Relaxed surfaces of Rh2HfSn (I4/mmm)

Miller indices refer to the conventional cell with roughly a = 4.3 Å, c = 7.5 Å. A slab's termination, or an adsorbate's site, needn't be the most stable one. Unless it was free, the lattice is the bulk crystal's, which may come from another functional.

A (112) slab (7 Hf, 14 Rh and 7 Sn atoms), relaxed in r2SCAN:
28
Lattice="4.765 0 0 0 6.006 0 0 0 28.9895" pbc="T T F"
Sn 2.227 0 7.291
Hf 2.261 3.003 7.599
Rh 4.615 1.457 7.657
Rh 4.615 4.549 7.657
Hf 0.053 0 9.811
Rh 2.368 1.494 9.805
Sn 0.027 3.003 9.824
Rh 2.368 4.512 9.805
Hf 2.896 3.003 12.148
Sn 2.913 0 12.161
Rh 0.532 1.508 12.195
Rh 0.532 4.498 12.195
Hf 0.98 0 14.495
Rh 3.363 1.506 14.495
Sn 0.98 3.003 14.495
Rh 3.363 4.5 14.495
Sn 3.812 0 16.828
Rh 1.428 1.508 16.795
Hf 3.829 3.003 16.841
Rh 1.428 4.498 16.795
Hf 1.906 0 19.179
Rh 4.357 1.494 19.185
Sn 1.933 3.003 19.165
Rh 4.357 4.512 19.185
Rh 2.11 1.457 21.333
Rh 2.11 4.549 21.333
Hf 4.464 3.003 21.39
Sn 4.498 0 21.698

A (213) slab (14 Hf, 28 Rh and 14 Sn atoms), relaxed in r2SCAN:
56
Lattice="9.4963 0 0 -1.8993 9.3389 0 0 0 25.5337" pbc="T T F"
Sn 7.675 5.778 7.55
Rh 0.131 3.944 8.1
Rh -0.841 8.393 8.083
Hf 1.822 1.783 8.334
Hf 0.969 6.483 8.403
Sn 4.785 2.576 8.812
Sn 3.844 7.254 8.847
Rh 1.951 9.285 8.833
Rh 2.949 4.572 8.88
Rh 6.596 0.582 9.478
Rh 5.731 5.293 9.481
Hf 7.611 3.235 9.621
Hf 6.64 7.951 9.656
Rh 0.006 1.3 10.08
Rh -0.941 5.988 10.243
Sn 0.002 8.605 10.541
Sn 0.95 3.933 10.561
Rh 2.858 1.978 10.83
Rh 1.903 6.631 10.904
Hf 3.809 4.568 11.302
Hf 2.86 9.229 11.268
Rh 5.675 2.632 11.562
Rh 4.721 7.255 11.618
Sn 7.587 0.535 11.964
Sn 6.642 5.193 12.022
Rh 8.529 3.177 12.345
Rh 7.574 7.881 12.36
Hf 0.949 1.135 12.715
Hf 0.001 5.784 12.818
Rh 1.917 3.741 13.189
Rh 0.973 8.376 13.174
Sn 3.804 1.725 13.511
Sn 2.859 6.383 13.57
Rh 3.826 9.002 13.915
Rh 4.771 4.286 13.972
Hf 6.637 2.35 14.232
Hf 5.687 7.028 14.266
Rh 8.543 0.287 14.629
Rh 7.588 4.94 14.703
Sn -0.001 2.985 14.973
Sn -0.951 7.652 14.993
Rh 1.891 0.93 15.291
Rh 0.944 5.618 15.454
Hf 2.835 3.683 15.913
Hf 1.906 8.306 15.878
Rh 4.715 1.626 16.052
Rh 3.85 6.337 16.056
Rh 7.497 2.346 16.653
Sn 5.661 4.342 16.722
Rh 6.595 6.972 16.7
Sn 4.702 9.003 16.687
Hf -0.019 0.435 17.13
Hf -0.873 5.135 17.199
Rh 0.819 2.974 17.434
Rh -0.109 7.864 17.451
Sn 2.771 1.14 17.984

A (100) slab (7 Hf, 14 Rh and 7 Sn atoms), relaxed in r2SCAN:
28
Lattice="4.2469 0 0 0 7.3994 0 0 0 27.7406" pbc="T T F"
Sn 0 3.7 7.248
Hf 0 0 7.458
Rh 2.123 1.868 7.645
Rh 2.123 5.531 7.645
Sn 2.123 0 9.605
Rh 0 1.759 9.644
Hf 2.123 3.7 9.55
Rh 0 5.64 9.644
Sn 0 3.7 11.694
Hf 0 0 11.765
Rh 2.123 1.857 11.768
Rh 2.123 5.542 11.768
Sn 2.123 0 13.87
Rh 0 1.881 13.87
Hf 2.123 3.7 13.87
Rh 0 5.519 13.87
Hf 0 0 15.975
Rh 2.123 1.857 15.973
Sn 0 3.7 16.046
Rh 2.123 5.542 15.973
Sn 2.123 0 18.136
Rh 0 1.759 18.097
Rh 0 5.64 18.097
Hf 2.123 3.7 18.19
Rh 2.123 1.868 20.096
Rh 2.123 5.531 20.096
Hf 0 0 20.283
Sn 0 3.7 20.493

A (111) slab (16 Hf, 32 Rh and 16 Sn atoms), relaxed in r2SCAN:
64
Lattice="6.006 0 0 0 15.9711 0 0 0 26.1303" pbc="T T F"
Sn 0 3.21 7.775
Rh 1.414 5.531 7.86
Rh 4.592 5.531 7.86
Sn 3.003 11.52 7.862
Hf 0 11.542 8.226
Hf 3.003 3.563 8.292
Rh 1.478 1.27 9.028
Rh 4.528 1.27 9.028
Rh 1.486 9.499 9.056
Rh 4.52 9.499 9.056
Sn 3.003 7.243 9.157
Sn 0 14.95 9.393
Hf 0 7.01 9.58
Hf 3.003 15.017 9.605
Rh 1.488 12.621 10.148
Rh 4.518 12.621 10.148
Rh 1.476 4.495 10.384
Rh 4.53 4.495 10.384
Hf 0 2.322 10.953
Sn 3.003 2.279 11.023
Hf 3.003 10.413 10.968
Sn 0 10.331 11.088
Rh 1.515 8.038 11.683
Rh 4.491 8.038 11.683
Rh 1.509 15.964 11.703
Rh 4.497 15.964 11.703
Hf 3.003 5.779 12.211
Hf 0 13.718 12.272
Sn 3.003 13.69 12.337
Sn 0 5.762 12.366
Rh 1.499 11.468 13.036
Rh 4.507 11.468 13.036
Rh 1.504 3.414 13.094
Rh 4.502 3.414 13.094
Sn 0 1.192 13.793
Sn 3.003 9.12 13.765
Hf 3.003 1.164 13.859
Hf 0 9.103 13.919
Rh 1.488 6.844 14.447
Rh 4.518 6.844 14.447
Rh 1.494 14.889 14.427
Rh 4.512 14.889 14.427
Sn 3.003 4.551 15.042
Sn 0 12.603 15.107
Hf 0 4.469 15.163
Hf 3.003 12.56 15.177
Rh 1.527 10.387 15.746
Rh 4.479 10.387 15.746
Rh 1.515 2.261 15.983
Rh 4.491 2.261 15.983
Hf 3.003 7.872 16.55
Hf 0 15.836 16.525
Sn 3.003 15.903 16.737
Sn 0 7.639 16.973
Rh 1.517 5.383 17.075
Rh 4.489 5.383 17.075
Rh 1.525 13.612 17.102
Rh 4.481 13.612 17.102
Hf 0 11.319 17.839
Hf 3.003 3.34 17.904
Sn 0 3.362 18.268
Rh 1.589 9.351 18.27
Rh 4.417 9.351 18.27
Sn 3.003 11.672 18.355

A (112) slab (4 Hf, 8 Rh and 4 Sn atoms), relaxed in r2SCAN:
16
Lattice="4.765 0 0 0 6.006 0 0 0 21.9948" pbc="T T F"
Sn 2.176 0 7.277
Hf 2.218 3.003 7.602
Rh 4.567 1.451 7.665
Rh 4.567 4.555 7.665
Hf 0.024 0 9.834
Rh 2.329 1.488 9.78
Sn 4.75 3.003 9.826
Rh 2.329 4.518 9.78
Sn 2.888 0 12.169
Rh 0.544 1.515 12.215
Hf 2.849 3.003 12.161
Rh 0.544 4.491 12.215
Rh 3.071 1.552 14.33
Rh 3.071 4.453 14.33
Hf 0.655 0 14.393
Sn 0.697 3.003 14.718

A (112) slab with H added as an adsorbate (1 H, 8 Hf, 16 Rh and 8 Sn atoms), relaxed in r2SCAN with the first 16 atoms held:
33
Lattice="4.765 6.006 0 -4.765 6.006 0 0 0 21.9948" pbc="T T F"
Sn -2.589 6.006 6.027
Sn 2.176 6.006 6.027
Rh -0.198 1.451 6.415
Hf 2.218 3.003 6.352
Rh -0.198 4.555 6.415
Rh -0.198 7.456 6.415
Hf 2.218 9.009 6.352
Rh -0.198 10.561 6.415
Rh -2.436 4.518 8.53
Rh 2.329 4.518 8.53
Rh -2.436 7.494 8.53
Rh 2.329 7.494 8.53
Sn -0.015 3.003 8.576
Hf -4.741 6.006 8.584
Hf 0.024 6.006 8.584
Sn -0.015 9.009 8.576
Hf -1.93 3.006 10.901
Sn -1.885 6.006 10.909
Sn 2.885 6.006 10.91
Hf -1.93 9.006 10.901
Rh 0.531 1.508 10.971
Rh 0.546 4.493 10.955
Rh 0.546 7.519 10.955
Rh 0.531 10.504 10.971
Rh -1.672 4.445 13.071
Rh 3.111 4.483 13.128
Hf 0.658 6.006 13.148
Rh 3.111 7.529 13.128
Rh -1.672 7.567 13.071
Hf -4.051 6.006 13.168
Sn 0.713 3.001 13.458
Sn 0.713 9.011 13.458
H 2.682 6.006 14.085

A (112) slab with S added as an adsorbate (8 Hf, 16 Rh, 1 S and 8 Sn atoms), relaxed in r2SCAN with the first 16 atoms held:
33
Lattice="4.765 6.006 0 -4.765 6.006 0 0 0 21.9948" pbc="T T F"
Sn -2.589 6.006 6.027
Sn 2.176 6.006 6.027
Rh -0.198 1.451 6.415
Hf 2.218 3.003 6.352
Rh -0.198 4.555 6.415
Rh -0.198 7.456 6.415
Hf 2.218 9.009 6.352
Rh -0.198 10.561 6.415
Rh -2.436 4.518 8.53
Rh 2.329 4.518 8.53
Rh -2.436 7.494 8.53
Rh 2.329 7.494 8.53
Sn -0.015 3.003 8.576
Hf -4.741 6.006 8.584
Hf 0.024 6.006 8.584
Sn -0.015 9.009 8.576
Hf -1.942 3.012 10.886
Sn -1.889 6.006 10.925
Sn 2.843 6.006 10.888
Hf -1.942 9 10.886
Rh 0.509 1.501 10.96
Rh 0.538 4.487 10.963
Rh 0.539 7.525 10.964
Rh 0.51 10.511 10.96
Rh -1.7 4.43 13.081
Rh 3.175 4.549 13.082
Rh 3.174 7.463 13.082
Rh -1.7 7.582 13.081
Hf -4.034 6.006 13.209
Hf 0.582 6.006 13.249
Sn 0.688 2.988 13.397
Sn 0.688 9.024 13.397
S 2.429 6.006 14.869

A (112) slab with S added as an adsorbate (8 Hf, 16 Rh, 1 S and 8 Sn atoms), relaxed in r2SCAN with the first 16 atoms held:
33
Lattice="4.765 6.006 0 -4.765 6.006 0 0 0 21.9948" pbc="T T F"
Sn -2.589 6.006 6.027
Sn 2.176 6.006 6.027
Rh -0.198 1.451 6.415
Hf 2.218 3.003 6.352
Rh -0.198 4.555 6.415
Rh -0.198 7.456 6.415
Hf 2.218 9.009 6.352
Rh -0.198 10.561 6.415
Rh -2.436 4.518 8.53
Rh 2.329 4.518 8.53
Rh -2.436 7.494 8.53
Rh 2.329 7.494 8.53
Sn -0.015 3.003 8.576
Hf -4.741 6.006 8.584
Hf 0.024 6.006 8.584
Sn -0.015 9.009 8.576
Hf -1.94 3.025 10.883
Sn -1.912 6.006 10.929
Sn 2.879 6.006 10.882
Hf -1.94 8.987 10.883
Rh 0.508 1.504 10.976
Rh 0.541 4.506 10.971
Rh 0.541 7.506 10.971
Rh 0.508 10.508 10.976
Rh -1.654 4.453 13.076
Rh 3.064 4.491 13.057
Rh 3.064 7.521 13.057
Rh -1.654 7.559 13.076
Hf 0.676 6.006 13.206
Hf -4.035 6.006 13.305
Sn 0.728 3.015 13.398
Sn 0.728 8.997 13.398
S 3.644 6.006 14.917

A (112) slab with S added as an adsorbate (8 Hf, 16 Rh, 1 S and 8 Sn atoms), relaxed in r2SCAN with the first 16 atoms held:
33
Lattice="4.765 6.006 0 -4.765 6.006 0 0 0 21.9948" pbc="T T F"
Sn -2.589 6.006 6.027
Sn 2.176 6.006 6.027
Rh -0.198 1.451 6.415
Hf 2.218 3.003 6.352
Rh -0.198 4.555 6.415
Rh -0.198 7.456 6.415
Hf 2.218 9.009 6.352
Rh -0.198 10.561 6.415
Rh -2.436 4.518 8.53
Rh 2.329 4.518 8.53
Rh -2.436 7.494 8.53
Rh 2.329 7.494 8.53
Sn -0.015 3.003 8.576
Hf -4.741 6.006 8.584
Hf 0.024 6.006 8.584
Sn -0.015 9.009 8.576
Hf -1.945 3.012 10.894
Rh 0.522 4.522 10.927
Sn -1.934 6.02 10.907
Sn 2.883 6.013 10.909
Rh 0.509 7.521 10.937
Hf -1.927 9.011 10.919
Rh 0.513 10.488 10.921
Rh 0.532 1.555 10.984
Rh -1.684 4.466 13.035
Rh 3.088 7.579 13.046
Rh 3.097 4.447 13.059
Hf 0.717 6.019 13.14
Rh -1.475 7.468 13.11
Hf -4.111 5.998 13.233
Sn 0.655 3.07 13.459
Sn 0.76 9.02 13.466
S -2.952 7.269 14.979

A (112) slab (8 Hf, 16 Rh and 8 Sn atoms), relaxed in HSE06+D4 with the first 16 atoms held:
32
Lattice="4.765 6.006 0 -4.765 6.006 0 0 0 21.9948" pbc="T T F"
Sn -2.589 6.006 6.027
Sn 2.176 6.006 6.027
Rh -0.198 1.451 6.415
Hf 2.218 3.003 6.352
Rh -0.198 4.555 6.415
Rh -0.198 7.456 6.415
Hf 2.218 9.009 6.352
Rh -0.198 10.561 6.415
Rh -2.436 4.518 8.53
Rh 2.329 4.518 8.53
Rh -2.436 7.494 8.53
Rh 2.329 7.494 8.53
Sn -0.015 3.003 8.576
Hf -4.741 6.006 8.584
Hf 0.024 6.006 8.584
Sn -0.015 9.009 8.576
Rh 0.526 1.509 10.908
Hf -1.938 3.003 10.856
Rh 0.526 4.497 10.908
Sn -1.903 6.006 10.868
Sn 2.862 6.006 10.868
Rh 0.526 7.515 10.908
Hf -1.938 9.009 10.856
Rh 0.526 10.503 10.908
Rh -1.677 4.454 12.991
Rh 3.088 4.454 12.991
Rh -1.677 7.558 12.991
Rh 3.088 7.558 12.991
Hf -4.115 6.006 13.074
Hf 0.65 6.006 13.074
Sn 0.719 3.003 13.353
Sn 0.719 9.009 13.353

A (112) slab with H added as an adsorbate (1 H, 8 Hf, 16 Rh and 8 Sn atoms), relaxed in HSE06+D4 with the first 16 atoms held:
33
Lattice="4.765 6.006 0 -4.765 6.006 0 0 0 21.9948" pbc="T T F"
Sn -2.589 6.006 6.027
Sn 2.176 6.006 6.027
Rh -0.198 1.451 6.415
Hf 2.218 3.003 6.352
Rh -0.198 4.555 6.415
Rh -0.198 7.456 6.415
Hf 2.218 9.009 6.352
Rh -0.198 10.561 6.415
Rh -2.436 4.518 8.53
Rh 2.329 4.518 8.53
Rh -2.436 7.494 8.53
Rh 2.329 7.494 8.53
Sn -0.015 3.003 8.576
Hf -4.741 6.006 8.584
Hf 0.024 6.006 8.584
Sn -0.015 9.009 8.576
Sn 2.867 6.006 10.849
Rh 0.526 1.5 10.92
Hf -1.933 3.01 10.855
Rh 0.546 4.496 10.912
Sn -1.903 6.006 10.861
Rh 0.546 7.516 10.912
Hf -1.933 9.002 10.855
Rh 0.526 10.512 10.92
Rh -1.678 4.452 12.993
Rh 3.097 4.493 13.03
Rh 3.097 7.519 13.03
Rh -1.678 7.56 12.993
Hf -4.075 6.006 13.113
Hf 0.657 6.006 13.09
Sn 0.702 2.996 13.333
Sn 0.702 9.015 13.333
H 2.686 6.006 14.028

A (112) slab with S added as an adsorbate (8 Hf, 16 Rh, 1 S and 8 Sn atoms), relaxed in HSE06+D4 with the first 16 atoms held:
33
Lattice="4.765 6.006 0 -4.765 6.006 0 0 0 21.9948" pbc="T T F"
Sn -2.589 6.006 6.027
Sn 2.176 6.006 6.027
Rh -0.198 1.451 6.415
Hf 2.218 3.003 6.352
Rh -0.198 4.555 6.415
Rh -0.198 7.456 6.415
Hf 2.218 9.009 6.352
Rh -0.198 10.561 6.415
Rh -2.436 4.518 8.53
Rh 2.329 4.518 8.53
Rh -2.436 7.494 8.53
Rh 2.329 7.494 8.53
Sn -0.015 3.003 8.576
Hf -4.741 6.006 8.584
Hf 0.024 6.006 8.584
Sn -0.015 9.009 8.576
Hf -1.952 3.009 10.844
Sn 2.817 6.006 10.826
Hf -1.952 9.003 10.843
Rh 0.5 1.497 10.898
Rh 0.525 4.488 10.91
Sn -1.907 6.006 10.881
Rh 0.525 7.524 10.91
Rh 0.5 10.515 10.898
Rh -1.694 4.422 13.007
Rh 3.206 4.589 12.992
Rh 3.206 7.424 12.993
Rh -1.694 7.591 13.007
Hf -4.012 6.006 13.157
Hf 0.58 6.006 13.17
Sn 0.692 2.984 13.285
Sn 0.692 9.028 13.285
S 2.421 6.006 14.765
